Relaxed surfaces of SrRu2Ge2 (I4/mmm)

Miller indices refer to the conventional cell with roughly a = 4.3 Å, c = 10.5 Å. A slab's termination, or an adsorbate's site, needn't be the most stable one. Unless it was free, the lattice is the bulk crystal's, which may come from another functional.

A (001) slab (12 Ge, 12 Ru and 6 Sr atoms), relaxed in r2SCAN:
30
Lattice="6.111 0 0 0 6.111 0 0 0 30.8852" pbc="T T F"
Sr 0 0 7.973
Ge 3.056 0 9.161
Ge 0 3.056 9.155
Ru 1.534 1.535 10.273
Ru 4.577 1.535 10.273
Ru 1.534 4.576 10.273
Ru 4.577 4.576 10.273
Ge 0 0 11.398
Ge 3.056 3.056 11.395
Sr 3.056 0 12.83
Sr 0 3.056 12.826
Ge 0 0 14.316
Ge 3.056 3.056 14.341
Ru 1.523 1.528 15.443
Ru 4.588 1.528 15.443
Ru 1.523 4.583 15.443
Ru 4.588 4.583 15.443
Ge 3.056 0 16.544
Ge 0 3.056 16.569
Sr 0 0 18.059
Sr 3.056 3.056 18.055
Ge 3.056 0 19.49
Ge 0 3.056 19.487
Ru 1.534 1.521 20.612
Ru 4.577 1.521 20.612
Ru 1.534 4.59 20.612
Ru 4.577 4.59 20.612
Ge 0 0 21.73
Ge 3.056 3.056 21.725
Sr 0 3.056 22.913

A (001) slab (6 Ge, 6 Ru and 3 Sr atoms), relaxed in r2SCAN with the first 5 atoms held:
15
Lattice="4.3212 0 0 0 4.3212 0 0 0 29.4142" pbc="T T F"
Ge 2.161 2.161 12.862
Ru 2.161 0 13.972
Ru 0 2.161 13.972
Ge 0 0 15.081
Sr 2.161 2.161 16.552
Ge 0 0 7.768
Ru 2.161 0 8.764
Ru 0 2.161 8.764
Ge 2.161 2.161 9.844
Sr 0 0 11.353
Ge 0 0 17.99
Ru 2.161 0 19.128
Ru 0 2.161 19.128
Ge 2.161 2.161 20.288
Sr 0 0 21.458
